Relaxed structures: Fm-3m Cu(100) on R-3 Pd20Te7(11-20)

12 cells of Cu(100) on 1 of Pd20Te7(11-20), with [011] along [1-10-1]; the film is strained by +3.4% and −2.3% in the plane and −0.7% along its normal. The learned potential PET-MAD placed the film on the substrate, for up to three pairs of terminations. DFT then relaxed up to 6 Å on each side of the interface, with the rest of the substrate held and the rest of the film rigid, and the same atoms of each slab alone.

The interface (Cu84Pd40Te14), relaxed in r2SCAN+rVV10:
138
Lattice="7.8188 0 0 -2.4112 9.8793 0 0 0 38.4" pbc="T T F"
Te 1.383 3.318 7.655
Pd -0.074 1.157 8.112
Pd 3.034 5.218 8.329
Te 5.188 1.668 8.402
Pd 6.842 3.92 8.581
Pd 1.655 9.185 8.641
Te -1.085 8.837 9.001
Pd 0.271 6.449 9.229
Pd 5.268 6.494 9.398
Pd 2.313 1.481 9.513
Pd 4.259 9.234 9.919
Pd 4.472 3.679 10.008
Te 2.725 7.095 10.037
Pd 1.426 4.114 10.287
Pd -0.429 2.032 10.617
Pd 4.664 1.041 10.998
Te -1.159 4.958 11.084
Pd 0.652 8.72 11.065
Pd -1.824 7.754 11.78
Pd 4 5.608 11.992
Te 2.866 2.91 12.077
Pd 1.159 6.124 12.275
Pd 1.532 0.725 12.39
Pd 3.183 8.274 12.464
Te 6.654 0.815 12.707
Pd 5.305 3.261 12.945
Pd 0.317 3.396 12.915
Te 0.172 8.221 13.601
Pd 4.07 0.595 13.73
Pd -1.246 5.73 13.755
Pd 2.52 4.265 14.341
Pd 5.532 9.071 14.267
Te 3.966 6.495 14.456
Pd 1.274 1.688 15.175
Pd 6.24 1.665 15.302
Pd 1.133 6.469 15.437
Te -0.002 4.019 15.506
Pd 5.043 4.23 15.6
Pd 3.127 8.779 15.595
Pd 0.331 9.25 15.999
Pd -1.742 7.149 16.085
Te 3.695 1.955 16.179
Te 5.359 9.874 16.93
Te 1.897 7.66 17.678
Pd 0.327 4.977 18.041
Te 5.57 5.419 18.019
Pd -0.444 2.269 18.122
Pd 5.003 0.234 18.246
Pd 2.969 5.376 18.203
Pd 2.145 2.869 18.319
Pd 4.816 2.962 18.356
Pd 4.522 7.859 18.409
Pd 2.086 0.289 18.477
Pd -0.497 7.568 18.509
Cu 3.514 1.545 20.228
Cu 6.083 1.541 20.266
Cu 0.815 1.561 20.293
Cu 0.948 3.975 20.303
Cu 3.504 4.01 20.343
Cu 6.251 4 20.252
Cu 0.973 6.406 20.287
Cu 1.03 8.92 20.275
Cu -1.723 8.979 20.325
Cu 3.52 6.506 20.429
Cu 6.07 6.484 20.408
Cu 3.549 8.998 20.423
Cu 2.122 0.309 22.003
Cu 4.815 2.774 22.035
Cu -0.334 7.718 22.023
Cu 4.691 0.326 22.069
Cu 7.325 0.336 22.094
Cu -0.416 2.776 22.073
Cu 2.202 2.753 22.06
Cu -0.368 5.233 22.063
Cu 2.211 5.23 22.089
Cu 4.841 5.214 22.09
Cu 2.217 7.715 22.104
Cu 4.848 7.734 22.114
Cu 0.858 1.533 23.836
Cu 3.449 1.538 23.833
Cu 6.046 1.546 23.844
Cu 0.901 4 23.84
Cu 3.509 3.999 23.835
Cu 6.114 4.006 23.846
Cu 0.92 6.477 23.845
Cu 3.539 6.472 23.844
Cu 6.16 6.484 23.828
Cu -1.61 8.953 23.829
Cu 0.959 8.955 23.835
Cu 3.575 8.957 23.845
Cu 2.119 0.304 25.605
Cu 4.725 0.304 25.605
Cu 7.332 0.304 25.605
Cu -0.439 2.773 25.605
Cu 2.168 2.773 25.605
Cu 4.774 2.773 25.605
Cu -0.39 5.243 25.605
Cu 2.217 5.243 25.605
Cu 4.823 5.243 25.605
Cu -0.341 7.713 25.605
Cu 2.265 7.713 25.605
Cu 4.872 7.713 25.605
Cu 0.84 1.54 27.345
Cu 3.447 1.54 27.345
Cu 6.053 1.54 27.345
Cu 0.889 4.01 27.345
Cu 3.495 4.01 27.345
Cu 6.102 4.01 27.345
Cu 0.938 6.479 27.345
Cu 3.544 6.479 27.345
Cu 6.151 6.479 27.345
Cu -1.619 8.949 27.345
Cu 0.987 8.949 27.345
Cu 3.593 8.949 27.345
Cu 2.118 0.302 29.112
Cu 4.724 0.302 29.112
Cu 7.33 0.302 29.112
Cu -0.44 2.772 29.112
Cu 2.167 2.772 29.112
Cu 4.773 2.772 29.112
Cu -0.391 5.242 29.112
Cu 2.215 5.242 29.112
Cu 4.822 5.242 29.112
Cu -0.342 7.712 29.112
Cu 2.264 7.712 29.112
Cu 4.87 7.712 29.112
Cu 0.84 1.537 30.816
Cu 3.446 1.537 30.816
Cu 6.052 1.537 30.816
Cu 0.888 4.007 30.816
Cu 3.495 4.007 30.816
Cu 6.101 4.007 30.816
Cu 0.937 6.477 30.816
Cu 3.543 6.477 30.816
Cu 6.15 6.477 30.816
Cu -1.62 8.947 30.816
Cu 0.986 8.947 30.816
Cu 3.592 8.947 30.816

The strained slab of Fm-3m Cu(100) alone (Cu84), relaxed in r2SCAN+rVV10:
84
Lattice="7.8188 0 0 -2.4112 9.8793 0 0 0 24" pbc="T T F"
Cu 0.83 1.527 6.729
Cu 3.437 1.527 6.729
Cu 6.044 1.526 6.729
Cu 0.88 3.997 6.729
Cu 3.486 3.997 6.729
Cu 6.093 3.996 6.729
Cu 0.927 6.466 6.729
Cu 3.532 6.467 6.729
Cu 6.139 6.466 6.729
Cu -1.633 8.937 6.729
Cu 0.975 8.936 6.729
Cu 3.58 8.937 6.729
Cu 2.108 0.292 8.44
Cu 4.715 0.292 8.441
Cu 7.321 0.292 8.442
Cu -0.447 2.762 8.441
Cu 2.159 2.762 8.441
Cu 4.765 2.762 8.44
Cu -0.4 5.232 8.441
Cu 2.207 5.232 8.441
Cu 4.813 5.232 8.44
Cu -0.353 7.702 8.44
Cu 2.253 7.702 8.441
Cu 4.86 7.701 8.441
Cu 0.831 1.527 10.225
Cu 3.437 1.527 10.225
Cu 6.043 1.527 10.225
Cu 0.879 3.997 10.225
Cu 3.486 3.997 10.225
Cu 6.092 3.997 10.225
Cu 0.927 6.467 10.225
Cu 3.534 6.467 10.225
Cu 6.139 6.467 10.225
Cu -1.63 8.936 10.225
Cu 0.975 8.937 10.225
Cu 3.582 8.937 10.225
Cu 2.109 0.292 12.002
Cu 4.715 0.292 12.002
Cu 7.321 0.292 12.002
Cu -0.449 2.762 12.002
Cu 2.158 2.762 12.002
Cu 4.764 2.762 12.002
Cu -0.4 5.232 12.002
Cu 2.206 5.232 12.002
Cu 4.813 5.232 12.002
Cu -0.351 7.702 12.002
Cu 2.255 7.702 12.002
Cu 4.861 7.702 12.002
Cu 0.83 1.528 13.742
Cu 3.436 1.528 13.742
Cu 6.043 1.528 13.742
Cu 0.879 3.998 13.742
Cu 3.485 3.998 13.742
Cu 6.092 3.998 13.742
Cu 0.928 6.468 13.742
Cu 3.534 6.468 13.742
Cu 6.14 6.468 13.742
Cu -1.63 8.938 13.742
Cu 0.977 8.938 13.742
Cu 3.583 8.938 13.742
Cu 2.108 0.291 15.508
Cu 4.714 0.291 15.508
Cu 7.32 0.291 15.508
Cu -0.45 2.761 15.508
Cu 2.156 2.761 15.508
Cu 4.763 2.761 15.508
Cu -0.401 5.231 15.508
Cu 2.205 5.231 15.508
Cu 4.811 5.231 15.508
Cu -0.352 7.7 15.508
Cu 2.254 7.7 15.508
Cu 4.86 7.7 15.508
Cu 0.83 1.526 17.213
Cu 3.436 1.526 17.213
Cu 6.042 1.526 17.213
Cu 0.878 3.996 17.213
Cu 3.485 3.996 17.213
Cu 6.091 3.996 17.213
Cu 0.927 6.465 17.213
Cu 3.533 6.465 17.213
Cu 6.14 6.465 17.213
Cu -1.63 8.935 17.213
Cu 0.976 8.935 17.213
Cu 3.582 8.935 17.213

The interface (Cu84Pd40Te14), relaxed in r2SCAN+rVV10:
138
Lattice="7.8188 0 0 -2.4112 9.8793 0 0 0 36" pbc="T T F"
Te 5.49 1.684 6.518
Pd 1.626 9.336 6.66
Pd -0.935 4.033 6.759
Te -1.067 9.033 7.238
Pd 5.165 6.435 7.469
Pd 0.083 6.619 7.492
Pd 2.405 1.54 7.695
Pd 4.318 3.719 7.845
Pd 4.167 9.136 7.786
Te 2.654 6.909 7.911
Pd 1.471 4.257 8.225
Pd -0.253 1.819 8.307
Pd 4.792 1.136 9.025
Te -1.17 4.934 9.135
Pd 0.891 8.761 9.156
Pd -1.752 7.901 9.669
Te 2.86 2.949 9.978
Pd 3.959 5.57 9.971
Pd 1.14 6.125 10.336
Pd 1.564 0.723 10.376
Pd 3.312 8.273 10.423
Te 6.73 0.868 10.666
Pd 0.296 3.32 10.835
Pd 5.286 3.235 10.98
Te 0.172 8.221 11.575
Pd 4.133 0.46 11.764
Pd -1.324 5.799 11.774
Pd 2.57 4.404 12.181
Pd 5.526 9.02 12.235
Te 4.039 6.615 12.435
Pd 1.436 1.637 13.06
Pd 6.347 1.606 13.235
Te -0.053 3.965 13.322
Pd 1.009 6.498 13.425
Pd 5.073 4.2 13.651
Pd 3.096 8.844 14.108
Pd 0.258 9.2 14.105
Te 3.935 1.724 14.418
Pd 5.904 7.264 14.415
Pd 2.176 3.684 14.821
Te -2.339 9.825 14.832
Pd 3.36 6.083 14.893
Pd -0.392 5.269 15.564
Pd 6.033 2.708 15.938
Te 1.368 7.594 15.964
Te 5.061 5.18 16.683
Pd 4.015 0.17 16.828
Te 0.674 2.965 16.884
Pd 6.6 0.356 17.107
Pd 1.422 0.451 17.14
Pd 3.556 2.903 17.139
Pd -1.041 7.592 17.073
Pd 1.87 5.324 17.237
Pd 3.927 7.565 17.154
Cu 5.201 1.561 18.891
Cu 5.315 3.975 19.018
Cu 0.249 6.493 19.027
Cu 0.266 8.949 18.971
Cu 5.453 8.926 18.976
Cu 2.812 8.984 19.005
Cu 2.689 1.522 19.098
Cu 0.012 1.567 19.08
Cu 0.146 4.074 19.11
Cu 5.442 6.459 19.054
Cu 2.751 4.034 19.245
Cu 2.831 6.524 19.211
Cu 1.342 0.292 20.774
Cu 3.973 0.306 20.795
Cu 6.543 0.325 20.755
Cu 1.385 2.762 20.846
Cu 4.045 2.75 20.825
Cu 6.59 2.788 20.786
Cu -1.145 5.251 20.804
Cu -1.065 7.722 20.762
Cu 1.502 7.759 20.814
Cu 4.161 7.755 20.808
Cu 1.445 5.282 20.86
Cu 4.129 5.254 20.859
Cu 0.069 1.54 22.573
Cu 2.685 1.536 22.573
Cu 5.305 1.541 22.58
Cu 0.122 4.018 22.584
Cu 2.744 4.016 22.573
Cu 5.358 4.01 22.599
Cu 0.176 6.5 22.588
Cu 2.802 6.502 22.578
Cu 5.419 6.499 22.584
Cu 0.225 8.961 22.577
Cu 2.845 8.963 22.574
Cu 5.45 8.964 22.561
Cu 1.366 0.314 24.347
Cu 3.972 0.314 24.347
Cu 6.579 0.314 24.347
Cu 1.415 2.784 24.347
Cu 4.021 2.784 24.347
Cu 6.627 2.784 24.347
Cu -1.143 5.254 24.347
Cu 1.464 5.254 24.347
Cu 4.07 5.254 24.347
Cu -1.094 7.724 24.347
Cu 1.512 7.724 24.347
Cu 4.119 7.724 24.347
Cu 0.087 1.55 26.087
Cu 2.694 1.55 26.087
Cu 5.3 1.55 26.087
Cu 0.136 4.02 26.087
Cu 2.743 4.02 26.087
Cu 5.349 4.02 26.087
Cu 0.185 6.49 26.087
Cu 2.791 6.49 26.087
Cu 5.398 6.49 26.087
Cu 0.234 8.96 26.087
Cu 2.84 8.96 26.087
Cu 5.446 8.96 26.087
Cu 1.365 0.313 27.854
Cu 3.971 0.313 27.854
Cu 6.577 0.313 27.854
Cu 1.414 2.783 27.854
Cu 4.02 2.783 27.854
Cu 6.626 2.783 27.854
Cu -1.144 5.253 27.854
Cu 1.462 5.253 27.854
Cu 4.069 5.253 27.854
Cu -1.095 7.723 27.854
Cu 1.511 7.723 27.854
Cu 4.117 7.723 27.854
Cu 0.087 1.548 29.558
Cu 2.693 1.548 29.558
Cu 5.299 1.548 29.558
Cu 0.136 4.018 29.558
Cu 2.742 4.018 29.558
Cu 5.348 4.018 29.558
Cu 0.184 6.488 29.558
Cu 2.791 6.488 29.558
Cu 5.397 6.488 29.558
Cu 0.233 8.957 29.558
Cu 2.839 8.957 29.558
Cu 5.446 8.957 29.558

The interface (Cu84Pd40Te14), relaxed in r2SCAN+rVV10:
138
Lattice="7.8188 0 0 -2.4112 9.8793 0 0 0 36" pbc="T T F"
Te -0.136 4.087 6.544
Pd 6.239 1.533 6.753
Pd 1.099 1.626 6.966
Pd 1.11 6.403 7.005
Pd 2.878 8.741 7.086
Te 3.704 1.841 7.172
Pd 5.15 4.129 7.343
Pd -1.538 6.748 7.509
Pd 0.204 9.137 7.46
Te 5.364 9.26 7.672
Pd 2.196 3.949 8.06
Pd 3.577 6.273 8.134
Pd -0.512 2.896 8.933
Pd 5.205 0.745 9.198
Te 1.633 7.822 9.248
Pd 2.372 1.218 9.517
Pd 0.309 5.61 9.582
Te 5.436 5.771 9.827
Pd 4.291 3.379 9.867
Pd -0.95 8.36 10.014
Pd 4.128 8.333 10.072
Te 1.405 3.287 10.713
Pd -0.096 0.891 10.917
Pd 2.831 5.53 10.929
Pd 6.732 4.08 11.41
Pd 1.275 9.419 11.42
Te 5.236 1.658 11.609
Pd -0.081 6.62 12.285
Pd 4.953 6.609 12.277
Te -1.394 9.025 12.525
Pd 2.176 1.619 12.691
Pd 4.288 3.835 12.788
Pd 3.837 9.289 12.836
Te 2.402 7.132 13.046
Pd 1.396 4.347 13.173
Pd 7.269 2.244 13.451
Pd 0.62 9.03 14.107
Pd 4.694 1.33 14.2
Te -1.107 4.846 14.29
Pd 5.925 7.449 14.672
Pd 3.611 5.574 14.765
Te 2.769 2.941 15.033
Pd 0.921 6.417 15.17
Pd 3.015 8.686 15.518
Te 6.851 1.344 15.909
Te 0.434 8.876 16.694
Pd 5.509 9.056 16.875
Pd 4.454 1.302 17.008
Pd -0.822 3.77 16.965
Pd 1.717 4.472 16.978
Te 4.172 6.733 16.995
Pd 1.598 1.561 17.078
Pd 4.365 4.052 17.06
Pd -0.933 6.54 17.183
Cu 3.039 2.81 18.924
Cu 3.046 0.335 19.025
Cu 5.713 0.306 18.999
Cu 0.458 2.843 18.997
Cu 5.661 2.752 18.955
Cu 5.702 5.212 19.037
Cu 0.446 5.275 19.01
Cu 3.047 5.297 19.045
Cu 0.561 7.712 19.045
Cu 0.44 0.379 19.101
Cu 3.116 7.776 19.09
Cu 5.752 7.774 19.15
Cu 4.358 1.575 20.729
Cu 4.365 4.023 20.748
Cu 1.76 1.598 20.773
Cu 6.949 1.593 20.778
Cu -0.843 4.023 20.779
Cu 1.771 4.045 20.762
Cu -0.789 6.491 20.794
Cu 1.803 6.508 20.798
Cu 4.419 6.493 20.809
Cu -0.699 8.991 20.808
Cu 1.876 8.989 20.787
Cu 4.478 8.999 20.813
Cu 3.022 0.35 22.549
Cu 0.457 2.811 22.549
Cu 3.066 2.809 22.54
Cu 5.653 2.804 22.547
Cu 0.411 0.349 22.554
Cu 5.611 0.348 22.555
Cu 0.495 5.272 22.555
Cu 3.101 5.27 22.553
Cu 5.703 5.265 22.55
Cu 0.546 7.744 22.564
Cu 3.147 7.75 22.562
Cu 5.76 7.748 22.552
Cu 1.729 1.574 24.321
Cu 4.335 1.574 24.321
Cu 6.941 1.574 24.321
Cu -0.829 4.043 24.321
Cu 1.778 4.043 24.321
Cu 4.384 4.043 24.321
Cu -0.78 6.513 24.321
Cu 1.826 6.513 24.321
Cu 4.433 6.513 24.321
Cu -0.731 8.983 24.321
Cu 1.875 8.983 24.321
Cu 4.481 8.983 24.321
Cu 0.401 0.34 26.061
Cu 3.008 0.34 26.061
Cu 5.614 0.34 26.061
Cu 0.45 2.81 26.061
Cu 3.057 2.81 26.061
Cu 5.663 2.81 26.061
Cu 0.499 5.279 26.061
Cu 3.105 5.279 26.061
Cu 5.712 5.279 26.061
Cu 0.548 7.749 26.061
Cu 3.154 7.749 26.061
Cu 5.76 7.749 26.061
Cu 1.728 1.572 27.827
Cu 4.334 1.572 27.827
Cu 6.94 1.572 27.827
Cu -0.83 4.042 27.827
Cu 1.776 4.042 27.827
Cu 4.383 4.042 27.827
Cu -0.781 6.512 27.827
Cu 1.825 6.512 27.827
Cu 4.431 6.512 27.827
Cu -0.732 8.982 27.827
Cu 1.874 8.982 27.827
Cu 4.48 8.982 27.827
Cu 0.401 0.338 29.532
Cu 3.007 0.338 29.532
Cu 5.613 0.338 29.532
Cu 0.45 2.807 29.532
Cu 3.056 2.807 29.532
Cu 5.662 2.807 29.532
Cu 0.498 5.277 29.532
Cu 3.105 5.277 29.532
Cu 5.711 5.277 29.532
Cu 0.547 7.747 29.532
Cu 3.153 7.747 29.532
Cu 5.76 7.747 29.532
